Relaxed structures: Fm-3m BaSe(100) on Fm-3m MgO(100)

2 cells of BaSe(100) on 5 of MgO(100), with [010] along [01-3]; the film is strained by +0.1% and +0.1% in the plane and +0.2% along its normal. The learned potential PET-MAD placed the film on the substrate, for up to three pairs of terminations. DFT then relaxed up to 6 Å on each side of the interface, with the rest of the substrate held and the rest of the film rigid, and the same atoms of each slab alone.

The interface (12 Ba, 45 Mg, 45 O and 12 Se atoms), relaxed in r2SCAN+rVV10:
114
Lattice="2.9591 5.9181 0 -5.9181 2.9591 0 0 0 50.4" pbc="T T F"
O -1.482 1.479 7.006
Mg -2.962 2.959 7.022
Mg -0.003 2.959 7.022
O -4.441 4.438 7.006
O -1.482 4.438 7.006
O 1.477 4.438 7.006
Mg -2.962 5.918 7.022
Mg -0.003 5.918 7.022
Mg 2.956 5.918 7.022
O -1.482 7.397 7.006
Mg -1.482 1.479 9.11
O -2.962 2.958 9.129
O -0.003 2.959 9.129
Mg -4.441 4.439 9.11
Mg -1.482 4.439 9.11
Mg 1.477 4.439 9.11
O -2.962 5.918 9.129
O -0.003 5.918 9.129
O 2.956 5.918 9.129
Mg -1.482 7.397 9.11
O -1.481 1.479 11.222
Mg -2.961 2.959 11.205
Mg -0.002 2.959 11.205
O -4.44 4.438 11.222
O -1.481 4.438 11.222
O 1.478 4.438 11.222
Mg -2.961 5.918 11.205
Mg -0.002 5.918 11.205
Mg 2.957 5.918 11.205
O -1.481 7.397 11.222
O 0 0 13.305
Mg -1.48 1.48 13.305
O -2.959 2.959 13.305
O 0 2.959 13.305
Mg -4.439 4.439 13.305
Mg -1.48 4.439 13.305
Mg 1.48 4.439 13.305
O -2.959 5.918 13.305
O 0 5.918 13.305
Mg -1.48 7.398 13.305
Mg 0 0 15.397
O -1.48 1.48 15.397
Mg -2.959 2.959 15.397
Mg 0 2.959 15.397
O -4.439 4.439 15.397
O -1.48 4.439 15.397
O 1.48 4.439 15.397
Mg -2.959 5.918 15.397
Mg 0 5.918 15.397
O -1.48 7.398 15.397
O 0 0 17.49
Mg -1.48 1.48 17.49
O -2.959 2.959 17.49
O 0 2.959 17.49
Mg -4.439 4.439 17.49
Mg -1.48 4.439 17.49
Mg 1.48 4.439 17.49
O -2.959 5.918 17.49
O 0 5.918 17.49
Mg -1.48 7.398 17.49
O -1.479 1.477 19.593
Mg -2.954 2.955 19.588
Mg -0.004 2.963 19.589
O -4.439 4.439 19.585
O -1.479 4.441 19.592
O 1.477 4.439 19.593
Mg -2.955 5.923 19.588
Mg 0.001 5.918 19.596
Mg 2.955 5.914 19.589
O -1.477 7.398 19.592
Mg -4.44 4.439 21.649
Mg -1.496 1.471 21.709
O -2.954 2.947 21.677
O -0.004 2.971 21.683
Mg -1.461 4.445 21.707
Mg 1.472 4.457 21.709
O -2.948 5.924 21.678
O 0.001 5.917 21.727
O 2.946 5.914 21.683
Mg -1.472 7.381 21.706
Mg 0.011 0.044 23.746
Mg -3.002 2.966 23.728
Mg 0.042 2.951 23.745
O -4.435 4.441 23.667
Mg -2.962 5.877 23.729
O -1.474 1.517 23.881
O -1.491 4.399 23.866
O 1.52 4.429 23.885
O -1.516 7.406 23.864
Mg -0.005 5.917 24.05
Ba -1.553 2.916 26.939
Se -0.074 5.882 26.95
Ba -3.043 7.359 26.938
Se -4.523 4.395 26.96
Se -1.558 2.92 30.205
Ba -4.518 4.398 30.219
Ba -0.079 5.879 30.211
Se -3.039 7.357 30.205
Ba -1.559 2.92 33.518
Se -4.518 4.399 33.518
Se -0.079 5.879 33.518
Ba -3.038 7.358 33.518
Se -1.559 2.92 36.831
Ba -4.518 4.399 36.831
Ba -0.079 5.879 36.831
Se -3.038 7.358 36.831
Ba -1.556 2.92 40.149
Se -4.517 4.4 40.144
Se -0.079 5.879 40.144
Ba -3.035 7.359 40.149
Se -1.558 2.916 43.402
Ba -4.517 4.394 43.377
Ba -0.078 5.874 43.377
Se -3.037 7.354 43.402

The strained slab of Fm-3m BaSe(100) alone (12 Ba and 12 Se atoms), relaxed in r2SCAN+rVV10:
24
Lattice="2.9591 5.9181 0 -5.9181 2.9591 0 0 0 30.24" pbc="T T F"
Ba -1.558 2.917 6.918
Se -4.517 4.398 6.893
Se -0.078 5.878 6.893
Ba -3.038 7.356 6.918
Ba -4.518 4.401 10.146
Ba -0.079 5.88 10.146
Se -1.56 2.922 10.151
Se -3.039 7.361 10.151
Ba -1.559 2.922 13.464
Se -4.518 4.402 13.464
Se -0.08 5.881 13.464
Ba -3.039 7.361 13.464
Se -1.559 2.922 16.776
Ba -4.518 4.402 16.776
Ba -0.08 5.881 16.776
Se -3.039 7.361 16.776
Ba -1.556 2.923 20.094
Se -4.518 4.402 20.089
Se -0.079 5.882 20.089
Ba -3.036 7.361 20.094
Se -1.558 2.919 23.347
Ba -4.517 4.397 23.322
Ba -0.079 5.876 23.322
Se -3.038 7.357 23.347
